Relaxed surfaces of Sr6CsNaNb16O32 (Pm)

Miller indices refer to the conventional cell with roughly a = 5.1 Å, b = 5.9 Å, c = 25.5 Å, beta = 90.1°. A slab's termination, or an adsorbate's site, needn't be the most stable one. Unless it was free, the lattice is the bulk crystal's, which may come from another functional.

A (12-1) slab (5 Cs, 5 Na, 80 Nb, 160 O and 30 Sr atoms), relaxed in r2SCAN with the first 122 atoms held:
280
Lattice="11.7877 0 0 -4.4463 25.5747 0 0 0 30.1903" pbc="T T F"
O 5.114 2.705 12.371
O 8.089 2.715 12.382
O 11.032 2.709 12.413
O 2.162 2.755 12.397
Sr -0.904 20.158 12.42
Sr 6.791 7.208 12.682
O 3.717 24.616 12.709
O -2.195 24.651 12.717
O 0.764 24.662 12.729
O 6.64 24.659 12.698
O -2.186 22.141 12.964
O 0.739 22.081 12.958
O 3.716 22.106 12.963
O 6.654 22.085 12.995
Nb 6.608 4.014 13.11
Nb 0.71 4.112 13.103
Nb 3.647 4.056 13.121
Nb 9.535 4.055 13.111
Sr 4.972 13.808 13.072
Nb 5.201 10.33 13.289
Nb -0.677 10.386 13.275
Nb 2.274 10.371 13.269
Nb 8.172 10.372 13.276
Sr 0.814 0.94 13.363
O 3.585 18.416 13.412
O -2.313 18.482 13.407
O 0.672 18.492 13.419
O 6.535 18.487 13.368
O -2.274 16.009 13.634
Sr -0.858 7.21 13.7
O 0.628 15.91 13.692
O 3.617 15.868 13.65
O 6.503 15.907 13.66
Sr 2.32 20.411 13.944
O 3.763 11.729 13.983
O 6.632 11.694 13.961
O 9.669 11.662 13.983
O 0.799 11.704 14.066
O 0.781 9.133 14.241
O 9.643 9.191 14.247
O 6.696 9.136 14.277
O 3.74 9.181 14.253
Na 4.955 1.124 14.361
Nb 2.123 17.22 14.381
Nb -0.833 17.275 14.382
Nb 5.059 17.274 14.379
Nb 8.018 17.286 14.373
Nb 0.75 23.546 14.539
Nb -2.177 23.56 14.531
Nb 3.713 23.559 14.524
Nb 6.644 23.591 14.534
O 6.587 5.541 14.639
Cs 8.28 13.852 14.568
O 0.727 5.547 14.698
O 3.646 5.474 14.682
O 9.545 5.518 14.675
O 0.694 2.961 14.911
O 3.668 2.971 14.921
O 9.53 3.011 14.936
O 6.612 2.965 14.952
Sr 6.464 20.414 14.96
Sr 2.371 7.464 15.221
O -0.703 24.872 15.248
O 2.22 24.915 15.238
O -3.656 24.918 15.268
O 5.172 24.907 15.256
O -3.681 22.337 15.498
O 2.234 22.341 15.535
O -0.704 22.362 15.502
O 5.182 22.397 15.504
Nb 2.188 4.27 15.65
Nb 8.078 4.369 15.642
Sr 0.551 14.064 15.611
Nb 5.115 4.311 15.651
Nb 11.014 4.312 15.66
Nb 0.781 10.586 15.829
Nb 3.752 10.628 15.816
Nb 6.691 10.642 15.814
Nb 9.642 10.628 15.808
Sr 8.181 1.197 15.902
O 2.115 18.743 15.907
O 5.054 18.739 15.947
O -0.835 18.673 15.951
O 8.039 18.748 15.959
Sr 6.51 7.466 16.239
O -0.803 16.124 16.189
O 2.082 16.163 16.199
O 7.995 16.166 16.232
O 5.093 16.265 16.174
O 5.248 11.918 16.522
O -0.658 11.985 16.523
O 2.212 11.95 16.501
Sr -2.1 20.667 16.483
O 8.166 11.961 16.605
O -0.68 9.437 16.793
O 2.276 9.392 16.816
O 5.223 9.447 16.787
O 8.149 9.389 16.78
Na 0.535 1.38 16.901
Nb -2.297 17.476 16.92
Nb 0.639 17.531 16.919
Nb 3.598 17.542 16.913
Nb 6.535 17.531 16.922
Cs 3.86 14.108 17.107
Nb -3.67 23.802 17.079
Nb -0.707 23.815 17.064
Nb 2.224 23.847 17.074
Nb 5.19 23.816 17.07
O -0.774 5.73 17.221
O 2.167 5.797 17.179
O 5.125 5.774 17.214
O 8.095 5.803 17.237
O 2.191 3.222 17.491
O 8.061 3.217 17.45
O 11.036 3.227 17.461
O 5.11 3.268 17.475
Sr 2.043 20.67 17.499
Sr 9.738 7.72 17.761
O 6.665 25.128 17.788
O -2.2 25.171 17.777
O 0.752 25.163 17.795
O 3.712 25.175 17.807
Nb 2.248 9.98 8.309
Nb 5.219 9.991 8.293
Nb -0.682 10.051 8.303
Nb 8.173 10.099 8.295
Sr 7.919 6.633 8.761
O 0.803 11.279 8.945
O 3.737 11.277 8.857
O 6.66 11.338 8.906
O 9.606 8.711 8.987
O 6.729 8.785 9.023
O 9.637 11.372 9.009
Cs 4.897 13.914 9.003
O 0.772 8.748 9.063
O 3.755 8.769 9.103
Nb -2.175 23.016 9.575
Nb 0.748 23.016 9.562
Nb 3.734 23.117 9.553
Nb 6.646 23.095 9.558
O 3.631 4.921 9.701
O 9.526 5.118 9.734
Na 2.031 0.736 9.758
O 0.681 4.931 9.75
O 6.607 5.083 9.768
O 3.668 2.433 10.046
O 0.717 2.472 10.046
O 6.571 2.588 9.962
O 9.52 2.582 9.972
Sr 3.443 19.756 9.98
Sr -0.532 6.912 10.086
O -3.624 24.377 10.123
O -0.716 24.421 10.084
O 2.216 24.389 10.125
O 5.193 24.388 10.21
O 5.162 21.777 10.292
O -3.671 21.842 10.383
O 2.263 21.849 10.376
Nb 11.031 3.727 10.542
Nb 2.175 3.772 10.544
Nb 5.116 3.859 10.539
O -0.707 21.868 10.466
Nb 8.062 3.809 10.564
Nb 6.682 10.202 10.747
Sr 5.321 0.751 10.847
Nb 0.807 10.14 10.754
Nb 9.621 10.129 10.762
Nb 3.755 10.183 10.751
Sr -2.345 13.587 10.798
Sr 3.569 6.931 10.907
O 5.056 18.196 10.945
O 7.966 18.026 10.958
O 2.144 15.889 11.091
O -0.841 18.174 11.052
O 2.119 18.334 11.099
O -0.893 15.652 11.223
O 8.025 15.512 11.289
O 5.039 15.59 11.292
Sr 6.795 20.033 11.379
Na 9.369 0.876 11.518
O 2.303 11.404 11.464
O -0.728 11.459 11.454
O 5.209 11.507 11.517
O 8.191 11.503 11.484
O -0.683 8.897 11.701
O 2.289 8.941 11.667
O 5.217 8.91 11.654
O 8.146 8.954 11.664
Nb 6.546 16.87 11.825
Nb -2.309 16.964 11.809
Nb 3.578 17.006 11.842
Nb 0.644 17.055 11.806
Cs 1.04 13.647 11.94
Nb -3.659 23.299 12.005
Nb -0.718 23.349 12.021
Nb 2.244 23.299 12.004
Nb 5.174 23.287 12.032
O 2.199 5.247 12.122
O -0.776 5.268 12.107
O 5.126 5.274 12.148
O 8.066 5.21 12.159
O 3.705 22.602 18.034
O 6.633 22.612 18.044
O 0.757 22.652 18.012
O -2.198 22.598 18.059
Nb 9.538 4.535 18.169
Nb 0.71 4.592 18.171
Nb 3.656 4.637 18.155
Nb 6.593 4.576 18.179
Sr 8.061 14.239 18.16
Nb 8.148 10.905 18.394
Nb -0.664 10.97 18.368
Nb 2.265 10.993 18.394
Nb 5.22 10.952 18.363
O -2.297 18.938 18.502
O 0.637 18.951 18.545
Sr 3.772 1.417 18.559
O 6.54 18.883 18.56
O 3.608 18.958 18.558
O 6.56 16.335 18.681
O -2.303 16.36 18.718
O 0.654 16.438 18.71
O 3.571 16.388 18.725
Sr 2.042 7.847 18.781
O 0.811 12.28 18.935
O 6.695 12.286 18.914
O 9.577 12.294 18.892
O 9.661 9.787 19.142
O 3.751 12.245 19.149
O 3.741 9.664 19.23
O 0.817 9.812 19.176
O 6.656 9.766 19.235
Sr 5.246 20.905 19.288
Nb 5.084 17.642 19.444
Nb -0.819 17.7 19.438
Nb 8.016 17.671 19.449
Na 7.698 1.537 19.538
Nb 2.104 17.708 19.454
Sr 11.08 1.576 19.625
Nb 0.762 24.022 19.62
Nb 3.695 24.042 19.639
Nb 6.646 24.011 19.641
Nb -2.215 24.064 19.634
O 9.533 6.025 19.71
O 0.707 6.064 19.779
O 6.573 6.052 19.803
O 3.677 6.136 19.868
O 3.635 3.515 19.98
O 6.61 3.498 20.038
O 0.698 3.525 20.071
O 9.533 3.475 20.089
Sr -2.44 20.895 20.106
O 5.152 25.394 20.139
Sr 5.355 8.163 20.17
O -0.717 25.265 20.226
O 2.215 25.261 20.216
O -3.693 25.356 20.157
Sr 3.626 14.576 20.348
O -0.715 22.71 20.443
O 2.213 22.767 20.395
O -3.658 22.866 20.438
O 5.158 22.912 20.473
Nb 2.181 4.84 20.63
Nb 5.119 4.791 20.627
Nb -0.778 4.894 20.616
Nb 8.07 4.859 20.61
Cs -0.704 13.803 20.832
O 5.078 19.006 21.094
O 8.006 19.065 21.141
O 2.119 19.066 21.191
O -0.799 19.16 21.199
O 2.151 16.424 21.251
O 5.033 16.417 21.253
O 8.042 16.527 21.266
O -0.833 16.565 21.264
Sr 0.905 21.202 21.403
Nb -2.3 17.831 21.917
Nb 0.655 17.779 21.919
Nb 3.599 17.786 21.908
Nb 6.548 17.773 21.881

A (120) slab (4 Cs, 4 Na, 64 Nb, 128 O and 24 Sr atoms), relaxed in r2SCAN with the first 96 atoms held:
224
Lattice="11.7877 0 0 -0.0262 25.4455 0 0 0 25.8336" pbc="T T F"
Na 9.375 0.049 10.906
Sr 3.562 6.171 10.856
Sr 9.392 12.799 10.889
Sr 3.516 19.182 10.875
O 5.114 1.823 11.637
O 8.089 1.832 11.648
O 11.007 4.417 11.624
O 5.202 8.03 11.586
O 11.116 8.03 11.622
O 2.275 8.088 11.598
O 8.16 8.077 11.603
O 2.301 10.573 11.582
O 8.183 10.64 11.589
O 11.052 10.607 11.563
O 5.159 21.042 11.602
O 11.074 21.042 11.639
O 2.234 21.101 11.614
O 8.137 21.067 11.609
O 2.225 23.623 11.618
O 5.184 23.633 11.631
O 8.138 23.589 11.607
O 11.061 23.633 11.6
O 11.032 1.823 11.678
O 2.162 1.87 11.667
O 8.066 4.346 11.659
O 2.177 4.391 11.657
O 5.147 4.417 11.683
O 5.219 10.607 11.669
O 5.048 14.829 11.717
O 8.037 14.791 11.67
O 10.923 14.829 11.684
O 2.146 14.933 11.669
O 2.107 17.417 11.69
O 5.092 17.425 11.702
O 8.005 17.351 11.687
O 10.956 17.425 11.65
Sr 6.791 6.272 12.395
Cs 0.912 12.693 12.382
Sr 6.741 19.282 12.416
Sr 0.787 25.414 12.447
Nb 3.647 3.092 12.517
Nb 6.608 3.052 12.502
Nb 9.535 3.092 12.507
Nb 0.71 3.15 12.505
Nb 0.65 16.13 12.531
Nb 3.587 16.118 12.539
Nb 6.543 16.064 12.532
Nb 9.479 16.118 12.536
Nb 5.201 9.318 13.311
Nb 2.274 9.362 13.295
Nb 8.172 9.362 13.302
Nb 11.111 9.375 13.302
Nb 5.17 22.342 13.321
Nb 2.243 22.356 13.314
Nb 8.133 22.356 13.308
Nb 11.064 22.387 13.321
Sr 10.93 6.172 13.408
Sr 4.972 12.801 13.441
Sr 10.884 19.183 13.427
Na 4.955 0.051 13.459
O 0.781 8.032 14.138
O 3.763 10.641 14.141
O 6.632 10.608 14.116
O 9.669 10.574 14.134
O 0.694 1.824 14.189
O 3.668 1.833 14.2
O 6.612 1.824 14.23
O 9.53 1.872 14.219
O 3.646 4.348 14.212
O 0.727 4.419 14.235
O 6.587 4.418 14.176
O 9.545 4.392 14.209
O 6.696 8.032 14.174
O 3.74 8.079 14.156
O 9.643 8.089 14.15
O 0.799 10.608 14.221
O 3.617 14.792 14.222
O 6.503 14.83 14.236
O 9.514 14.934 14.221
O 3.585 17.352 14.239
O 6.535 17.426 14.203
O 9.474 17.418 14.242
O 0.739 21.044 14.154
O 6.654 21.044 14.191
O 3.716 21.068 14.161
O 9.602 21.103 14.166
O 0.764 23.635 14.183
O 3.717 23.591 14.159
O 6.64 23.635 14.153
O 9.592 23.624 14.17
O 0.628 14.83 14.269
O 0.672 17.426 14.255
Sr 2.371 6.274 14.947
Cs 8.28 12.695 14.935
Sr 2.32 19.284 14.968
Sr 8.155 25.415 14.999
Sr 7.911 5.973 8.293
Nb 5.195 9.245 8.297
Nb 2.271 9.307 8.296
Nb 8.221 9.357 8.286
Nb 11.114 9.416 8.307
Sr 7.851 19.011 8.35
Nb 2.247 22.308 8.328
Nb 5.167 22.308 8.314
Nb 8.153 22.419 8.315
Nb 11.063 22.399 8.319
Na 2.029 0.133 8.808
O 9.638 7.995 8.895
O 6.709 10.506 8.908
O 3.717 10.624 8.899
O 9.579 21.012 8.906
O 6.738 8.014 9.001
O 0.779 8.083 9.004
O 0.839 10.683 9.001
Sr 2.082 12.91 9.02
O 0.746 21.066 9.006
O 6.688 21.068 8.995
O 0.8 23.61 9.002
O 6.629 23.618 9.007
O 3.703 23.654 8.969
O 3.74 8.056 9.084
O 9.635 10.641 9.086
O 6.541 15.093 9.148
O 3.712 21.078 9.098
O 9.612 23.607 9.1
O 6.562 1.934 9.233
O 0.674 4.278 9.238
O 9.522 4.424 9.22
O 0.595 17.237 9.215
O 9.465 17.403 9.233
O 0.724 1.807 9.309
O 3.665 1.814 9.286
O 9.519 1.877 9.286
O 3.63 4.351 9.268
O 6.612 4.418 9.27
O 0.662 14.71 9.344
O 3.544 14.833 9.275
O 9.457 14.788 9.34
O 3.58 17.371 9.306
O 6.537 17.523 9.386
Cs 5.572 12.76 9.717
Sr 11.236 6.188 9.805
Sr 11.197 19.176 9.817
Sr 5.314 0.034 9.908
Nb 11.033 2.991 9.913
Nb 2.177 3.086 9.935
Nb 8.062 3.07 9.946
Nb 5.108 3.17 9.935
Nb 10.952 15.989 9.956
Nb 2.109 16.113 9.965
Nb 8 16.111 9.981
Nb 5.058 16.178 9.962
Nb 6.697 9.344 10.747
Nb 9.622 9.318 10.779
Nb 0.803 9.354 10.76
Nb 3.755 9.382 10.774
Nb 0.761 22.349 10.772
Nb 6.664 22.347 10.771
Nb 9.594 22.33 10.795
Nb 3.702 22.396 10.794
Nb 2.17 3.064 15.037
Nb 5.128 3.118 15.048
Nb 8.076 3.171 15.036
Nb 11.013 3.105 15.054
Nb 2.124 16.031 15.061
Nb 5.061 16.092 15.074
Nb 8.017 16.144 15.06
Nb 10.961 16.114 15.081
Nb 0.799 9.342 15.891
Nb 3.739 9.425 15.876
Nb 6.691 9.431 15.889
Nb 9.645 9.373 15.858
Nb 0.755 22.319 15.891
Nb 3.702 22.294 15.889
Nb 9.609 22.349 15.875
Nb 6.634 22.393 15.897
Sr 6.467 6.272 15.984
Sr 0.637 12.613 16.016
Sr 6.433 19.223 16.018
Na 0.3 25.403 16.117
Sr 3.675 25.422 16.195
O 2.298 8.161 16.543
O 11.134 10.628 16.537
O 2.223 10.697 16.547
O 5.223 10.657 16.513
O 11.053 21.02 16.54
O 2.209 23.603 16.535
O 5.15 23.613 16.53
O 8.18 7.975 16.56
O 11.093 8.1 16.591
O 5.23 8.186 16.555
O 8.184 10.488 16.633
O 8.136 20.99 16.596
O 2.221 21.08 16.55
O 5.198 21.116 16.587
O 11.068 23.507 16.584
O 8.129 23.556 16.564
O 8.055 1.861 16.726
O 2.165 4.391 16.722
O 2.159 1.819 16.848
O 11.033 1.846 16.8
O 5.114 1.863 16.83
O 5.127 4.412 16.802
O 10.987 4.404 16.819
O 2.1 14.73 16.848
O 5.073 14.825 16.832
O 10.997 14.757 16.8
O 7.997 14.87 16.782
O 2.12 17.309 16.781
O 8.098 4.471 16.901
O 10.948 17.347 16.904
O 5.066 17.354 16.867
O 8.051 17.435 16.954
Nb 0.704 3.146 17.5
Nb 6.601 3.104 17.517
Nb 9.534 3.06 17.509
Nb 3.64 3.173 17.51
Sr 9.791 6.459 17.465
Nb 9.492 16.003 17.541
Nb 0.659 16.051 17.536
Nb 3.579 16.061 17.513
Nb 6.548 16.059 17.546
Sr 9.753 19.43 17.477
Cs 4.167 12.326 18.371

A (124) slab (5 Cs, 5 Na, 80 Nb, 160 O and 30 Sr atoms), relaxed in r2SCAN with the first 112 atoms held:
280
Lattice="11.7877 0 0 -5.921 27.4114 0 0 0 27.6731" pbc="T T F"
Sr 7.983 3.641 11.847
O -0.646 8.405 11.791
O 8.104 8.444 11.787
O 5.235 8.465 11.822
O 0.699 1.648 11.913
O 3.64 1.727 11.907
O 6.597 1.691 11.927
O 2.271 8.404 11.884
O -3.67 22.401 11.947
O 2.243 22.374 11.924
O 5.166 22.417 11.934
O 9.567 1.706 11.961
Sr 6.444 10.729 11.978
O -2.31 15.605 12.044
O 0.641 15.688 12.038
Sr 4.989 17.607 11.972
O -0.711 22.406 11.963
Na 3.454 24.403 11.983
O 3.58 15.666 12.071
O 6.564 15.668 12.086
Nb 11.028 0.133 12.213
Nb 2.168 0.169 12.233
Nb 8.067 0.166 12.242
Nb 5.13 0.224 12.252
Nb 8.016 14.096 12.349
Nb -0.836 14.145 12.373
Nb 5.06 14.144 12.375
Nb 2.123 14.158 12.373
Nb -0.673 6.643 12.93
Nb 2.254 6.596 12.928
Nb 5.225 6.64 12.936
Nb 8.163 6.653 12.941
Nb -3.652 20.594 13.049
Nb 2.238 20.597 13.043
Nb -0.725 20.578 13.05
Nb 5.17 20.62 13.067
O 6.695 5.144 13.25
O 9.622 5.095 13.217
Sr -0.577 3.162 13.313
O 0.792 5.132 13.251
O 3.748 5.082 13.251
Cs -2.035 10.075 13.324
O 6.632 19.063 13.34
O -0.807 25.777 13.322
O 2.167 25.781 13.336
O 5.09 12.287 13.444
Sr -3.574 17.126 13.44
O 0.759 19.049 13.374
O -2.178 19.083 13.356
O 3.707 19.113 13.373
Sr -5.107 23.755 13.383
O -3.759 25.81 13.367
O 5.111 25.762 13.36
O 2.1 12.305 13.501
O 7.975 12.317 13.471
O -0.801 12.419 13.495
Sr 3.562 2.692 14.216
O 0.815 7.515 14.192
O 3.684 7.494 14.156
O 6.721 7.456 14.16
O 2.177 0.741 14.297
O 8.066 0.699 14.283
O 5.147 0.756 14.33
O 11.007 0.778 14.276
O 9.639 7.455 14.254
Sr 2.024 9.78 14.347
Sr 0.569 16.658 14.341
O -2.177 21.425 14.293
O 0.746 21.468 14.303
O 3.697 21.452 14.316
O 6.657 21.457 14.332
O -0.841 14.716 14.44
O 5.058 14.656 14.413
O 8.008 14.739 14.407
Na -0.966 23.454 14.353
O 2.144 14.719 14.455
Nb -2.274 26.628 14.611
Nb 0.687 26.596 14.583
Nb 3.614 26.631 14.603
Nb -5.211 26.686 14.622
Nb 3.596 13.147 14.718
Nb -2.297 13.209 14.742
Nb 0.64 13.195 14.745
Nb 6.532 13.196 14.742
Nb 9.621 5.647 15.298
Nb 0.805 5.691 15.306
Nb 3.743 5.704 15.311
Nb 6.694 5.694 15.299
Nb -2.182 19.647 15.412
Nb 3.716 19.645 15.418
Nb 6.643 19.629 15.42
Nb 0.749 19.671 15.436
O -0.672 4.133 15.62
O 5.202 4.146 15.587
O 2.275 4.194 15.619
O 8.16 4.183 15.62
Sr 6.791 2.213 15.682
Cs 5.332 9.126 15.693
O -3.661 18.1 15.744
O 2.212 18.114 15.709
O 5.189 18.134 15.725
O -0.713 18.164 15.742
O -5.227 24.828 15.691
O -2.253 24.832 15.705
O 0.691 24.813 15.729
O 3.609 24.861 15.736
O 0.669 11.338 15.813
O 3.555 11.368 15.84
Sr 3.793 16.177 15.809
Sr 2.26 22.805 15.752
O -2.32 11.356 15.87
O 6.566 11.47 15.865
Cs 6.333 12.237 7.685
Nb -0.7 8.329 8.227
Nb 2.276 8.298 8.22
Nb 5.214 8.334 8.248
Nb 8.178 8.441 8.278
Nb -3.681 22.292 8.376
Nb -0.709 22.317 8.371
Nb 2.187 22.36 8.391
Nb 5.205 22.396 8.378
O 0.777 6.889 8.522
O 3.746 6.917 8.518
O 6.729 6.936 8.462
O 9.59 6.902 8.477
Sr 8.068 4.93 8.644
O 6.611 20.846 8.596
O 3.717 20.936 8.565
O -2.199 20.863 8.659
O 0.75 20.93 8.656
Sr 3.583 25.787 8.676
O 2.147 0.229 8.79
O 5.151 0.175 8.835
O 8.142 0.322 8.765
O 10.962 0.263 8.781
Sr 5.023 18.9 8.778
O -0.857 14.142 8.9
O 2.127 14.172 8.946
O 7.989 14.26 8.899
O 5.097 14.357 8.884
O 3.772 9.295 9.24
O 0.748 9.363 9.215
O 9.676 9.414 9.331
Sr 0.664 4.529 9.413
O 6.668 9.363 9.405
O 6.669 23.324 9.435
O -2.207 23.351 9.446
Sr -2.361 18.498 9.538
O 0.752 23.349 9.454
O 3.687 23.363 9.542
O 5.129 2.515 9.629
O 11.04 2.648 9.633
O 8.065 2.719 9.621
Na -3.917 25.481 9.602
O 2.18 2.618 9.669
Sr -0.937 11.906 9.676
Nb 3.65 1.058 9.795
Nb 6.575 1.114 9.806
O 2.116 16.508 9.762
O -0.834 16.581 9.77
O 8.029 16.598 9.792
O 5.071 16.692 9.765
Nb 0.699 1.124 9.854
Nb 9.574 1.247 9.877
Nb 0.645 15.051 9.939
Nb 3.561 15.107 9.93
Nb -2.312 15.098 9.985
Nb 6.576 15.148 9.974
Nb 6.673 7.542 10.57
Nb 0.801 7.575 10.586
Nb 3.743 7.553 10.575
Nb 9.648 7.556 10.576
Nb -2.198 21.546 10.709
Nb 0.766 21.512 10.706
Nb 3.692 21.528 10.682
Nb 6.651 21.502 10.697
Cs 2.433 11.092 10.755
Sr 3.862 4.075 10.901
O 2.243 6.029 10.862
O 8.161 6.023 10.867
O -0.657 6.073 10.881
O 5.228 6.076 10.903
O 3.605 26.749 10.945
Sr 0.85 18.048 11.037
O -3.65 20.038 11.009
O -0.746 20.004 10.985
O 2.252 20.032 11.003
O 5.166 19.989 10.991
Sr -0.687 24.743 10.956
O -5.207 26.743 10.975
O -2.262 26.721 11.006
O 0.676 26.768 11.005
O -2.288 13.252 11.101
O 0.609 13.287 11.113
O 6.512 13.276 11.111
O 3.63 13.407 11.122
O -0.699 6.541 16.545
O 8.165 6.553 16.545
Sr 10.905 1.787 16.62
O 2.271 6.488 16.569
O 5.23 6.462 16.627
O -2.29 27.181 16.646
O 3.613 27.209 16.644
Sr 7.924 15.724 16.74
O 5.171 20.448 16.66
O -3.67 20.503 16.673
O -0.723 20.487 16.69
O 2.249 20.473 16.705
O -5.186 27.224 16.683
O 0.678 27.257 16.657
Sr 9.591 8.598 16.805
O 0.624 13.699 16.799
O -2.266 13.751 16.829
O 3.601 13.782 16.802
O 6.52 13.752 16.808
Na 6.344 22.409 16.866
Nb -3.736 25.666 16.937
Nb -0.802 25.725 16.954
Nb 5.1 25.713 16.959
Nb 2.161 25.752 16.983
Nb -0.823 12.176 17.066
Nb 2.118 12.247 17.086
Nb 5.077 12.249 17.109
Nb 8.016 12.248 17.089
Nb 5.188 4.605 17.673
Nb 2.274 4.713 17.664
Nb -0.666 4.777 17.72
Nb 8.194 4.772 17.738
O 0.796 3.191 17.812
Nb -0.708 18.644 17.792
Nb 2.186 18.576 17.809
Nb -3.66 18.702 17.841
O 3.723 3.203 17.905
O 6.712 3.156 17.925
O 9.632 3.358 17.902
Nb 5.204 18.703 17.868
O 0.73 17.135 17.993
O 3.704 17.078 18.032
O -2.19 17.153 17.989
O 6.638 17.271 18.007
Sr 2.315 1.312 18.112
Sr -2.164 21.794 18.074
O 2.157 23.892 18.149
O -0.844 10.334 18.249
O -3.714 23.869 18.249
O -0.81 23.918 18.25
O 5.113 23.909 18.179
O 8.037 10.332 18.257
O 2.143 10.443 18.287
O 5.073 10.376 18.316
Sr -0.668 15.224 18.272
O 9.636 5.716 18.717
O 0.824 5.487 18.823
O 3.794 5.603 18.781
O 6.616 5.572 18.788
O 6.65 19.594 18.834
Sr 6.734 0.939 18.889
Sr 5.229 7.471 18.861
O 3.644 19.444 18.876
O 0.787 19.495 18.869
O -2.165 19.552 18.891
Sr 3.758 14.844 19.008
Na 2.314 21.28 19.007
O 5.107 26.297 19.013
O -3.746 26.367 18.989
O -0.818 12.797 19.133
O 2.146 26.331 19.092
O -0.748 26.416 19.052
O 8.03 12.741 19.16
O 5.059 12.785 19.24
O 2.163 12.852 19.205
Nb -5.221 24.902 19.278
Nb 0.667 24.875 19.288
Nb 3.664 24.877 19.257
Nb -2.252 24.979 19.308
Nb -2.305 11.325 19.377
Nb 3.575 11.33 19.401
Nb 6.599 11.328 19.382
Nb 0.66 11.368 19.369
Cs 0.655 7.925 19.741
